Relaxed structures: In0.8125Ga0.1875As/In0.5Al0.375Ga0.125As on InP(001)

Each layer is strained to the substrate's lattice, and an alloy is one quasirandom cell.

A superlattice of the two layers (Al7As48Ga8In33), relaxed in r2SCAN:
96
Lattice="8.3226 0 0 0 8.3226 0 0 0 35.9504" pbc="T T T"
Ga 4.207 4.209 0.846
In 8.285 4.2 0.841
In 4.198 8.282 0.845
In 8.269 8.27 0.842
As 2.182 4.192 2.227
As 2.081 8.304 2.341
As 6.149 4.258 2.366
As 6.222 8.211 2.483
In 2.123 2.123 3.823
In 6.208 2.108 3.875
In 2.11 6.208 3.876
Ga 6.196 6.196 3.89
As 8.223 6.221 5.285
As 0.018 2.083 5.354
As 4.246 6.143 5.404
As 4.151 2.174 5.471
Ga 4.177 4.171 6.889
In 8.313 4.17 6.891
In 4.172 8.305 6.897
In 8.307 8.297 6.889
As 2.182 4.173 8.331
As 6.144 4.157 8.352
As 6.232 0 8.473
As 2.087 8.315 8.45
In 2.123 2.122 9.975
In 6.206 2.119 9.979
In 2.122 6.204 9.97
In 6.203 6.2 9.975
As 8.317 2.088 11.499
As 0.003 6.229 11.476
As 4.175 2.18 11.617
As 4.16 6.142 11.597
Ga 4.174 4.174 13.059
In 8.308 4.172 13.055
In 4.173 8.311 13.059
In 8.3 8.306 13.057
As 2.179 4.149 14.479
As 6.144 4.247 14.545
As 2.084 0.018 14.595
As 6.225 8.224 14.663
In 2.127 2.123 16.126
In 6.208 2.112 16.072
In 2.112 6.207 16.073
Ga 6.197 6.198 16.057
As 8.212 6.211 17.462
As 8.305 2.096 17.603
As 4.26 6.157 17.583
As 4.195 2.173 17.724
Ga 4.208 4.207 19.089
In 8.281 4.201 19.122
In 4.205 8.284 19.128
In 8.273 8.272 19.079
As 2.197 4.197 20.492
As 6.127 4.261 20.625
As 2.065 8.306 20.606
As 6.254 8.225 20.741
In 2.124 2.126 22.093
In 6.205 2.117 22.142
In 2.121 6.212 22.144
Al 6.205 6.208 22.122
As 8.213 6.133 23.53
As 0.014 2.19 23.636
As 4.279 6.243 23.652
As 4.15 2.079 23.756
Al 4.188 4.19 25.035
Ga 8.287 4.195 25.029
Al 4.191 8.293 25.044
In 8.286 8.292 25.037
As 2.077 4.274 26.333
As 6.237 4.164 26.442
As 2.187 8.217 26.441
As 6.126 0.005 26.551
In 2.114 2.118 27.843
Al 6.216 2.116 27.849
Al 2.108 6.211 27.835
Al 6.216 6.214 27.841
As 0.002 6.253 29.122
As 8.216 2.069 29.236
As 4.162 6.129 29.225
As 4.276 2.195 29.34
In 8.293 4.197 30.733
In 4.191 8.29 30.73
Ga 4.198 4.199 30.758
In 8.282 8.284 30.778
As 2.176 4.154 32.147
As 2.098 0.018 32.268
As 6.153 4.279 32.254
As 6.21 8.21 32.377
In 2.128 2.126 33.804
In 6.208 2.12 33.753
In 2.119 6.207 33.755
Al 6.205 6.206 33.777
As 8.225 6.223 35.154
As 8.305 2.084 35.289
As 4.26 6.144 35.276
As 4.196 2.184 35.409
